Relaxed surfaces of SrNb4O6 (P4/mmm)

Miller indices refer to the conventional cell with roughly a = 4.2 Å, c = 8.1 Å. A slab's termination, or an adsorbate's site, needn't be the most stable one. Unless it was free, the lattice is the bulk crystal's, which may come from another functional.

A (001) slab (8 Nb, 12 O and 2 Sr atoms), relaxed in r2SCAN with the first 11 atoms held:
22
Lattice="4.1756 0 0 0 4.1756 0 0 0 29.652" pbc="T T F"
O 2.088 2.088 6.424
Sr 0 0 6.726
O 2.088 0 8.345
O 0 2.088 8.345
Nb 2.088 2.088 8.433
O 0 0 10.491
Nb 2.088 0 10.491
Nb 0 2.088 10.491
Nb 2.088 2.088 12.502
O 2.088 0 12.619
O 0 2.088 12.619
O 2.088 2.088 14.527
Sr 0 0 14.562
O 2.088 0 16.439
O 0 2.088 16.439
Nb 2.088 2.088 16.551
O 0 0 18.53
Nb 2.088 0 18.6
Nb 0 2.088 18.6
Nb 2.088 2.088 20.549
O 2.088 0 20.652
O 0 2.088 20.652

A (001) slab with F added as an adsorbate (1 F, 32 Nb, 48 O and 8 Sr atoms), relaxed in r2SCAN with the first 44 atoms held:
89
Lattice="8.3512 0 0 0 8.3512 0 0 0 29.652" pbc="T T F"
O 2.088 2.088 6.424
O 6.263 2.088 6.424
O 2.088 6.263 6.424
O 6.263 6.263 6.424
Sr 0 0 6.726
Sr 4.176 0 6.726
Sr 0 4.176 6.726
Sr 4.176 4.176 6.726
O 2.088 0 8.345
O 6.263 0 8.345
O 0 2.088 8.345
O 4.176 2.088 8.345
O 2.088 4.176 8.345
O 6.263 4.176 8.345
O 0 6.263 8.345
O 4.176 6.263 8.345
Nb 2.088 2.088 8.433
Nb 6.263 2.088 8.433
Nb 2.088 6.263 8.433
Nb 6.263 6.263 8.433
O 0 0 10.491
Nb 2.088 0 10.491
O 4.176 0 10.491
Nb 6.263 0 10.491
Nb 0 2.088 10.491
Nb 4.176 2.088 10.491
O 0 4.176 10.491
Nb 2.088 4.176 10.491
O 4.176 4.176 10.491
Nb 6.263 4.176 10.491
Nb 0 6.263 10.491
Nb 4.176 6.263 10.491
Nb 2.088 2.088 12.502
Nb 6.263 2.088 12.502
Nb 2.088 6.263 12.502
Nb 6.263 6.263 12.502
O 2.088 0 12.619
O 6.263 0 12.619
O 0 2.088 12.619
O 4.176 2.088 12.619
O 2.088 4.176 12.619
O 6.263 4.176 12.619
O 0 6.263 12.619
O 4.176 6.263 12.619
O 2.088 2.088 14.524
O 6.263 2.088 14.528
O 2.088 6.263 14.528
O 6.263 6.263 14.528
Sr 0.002 0.002 14.551
Sr 4.174 0.002 14.551
Sr 0.002 4.174 14.551
Sr 4.174 4.174 14.551
O 2.088 0 16.429
O 6.263 0 16.445
O 0 2.088 16.429
O 4.176 2.088 16.429
O 2.088 4.176 16.429
O 6.263 4.175 16.445
O 0 6.263 16.445
O 4.175 6.263 16.445
Nb 2.088 2.088 16.549
Nb 6.263 2.088 16.553
Nb 2.088 6.263 16.553
Nb 6.263 6.263 16.555
O 0.001 0.001 18.531
O 4.174 0.001 18.531
O 0.001 4.174 18.531
O 4.174 4.174 18.531
Nb 6.263 0.005 18.609
Nb 4.178 2.088 18.589
Nb 8.349 2.088 18.589
Nb 2.088 4.178 18.589
Nb 6.263 4.171 18.609
Nb 0.005 6.263 18.609
Nb 4.171 6.263 18.609
Nb 2.088 8.349 18.589
O 4.178 2.088 20.637
Nb 6.263 2.088 20.569
O 8.349 2.088 20.637
O 2.088 4.178 20.637
Nb 2.088 6.263 20.569
Nb 6.263 6.263 20.565
O 2.088 8.349 20.637
O 6.263 0.001 20.653
Nb 2.088 2.088 20.715
O 6.263 4.175 20.653
O 0.001 6.263 20.653
O 4.175 6.263 20.653
F 2.088 2.088 22.636
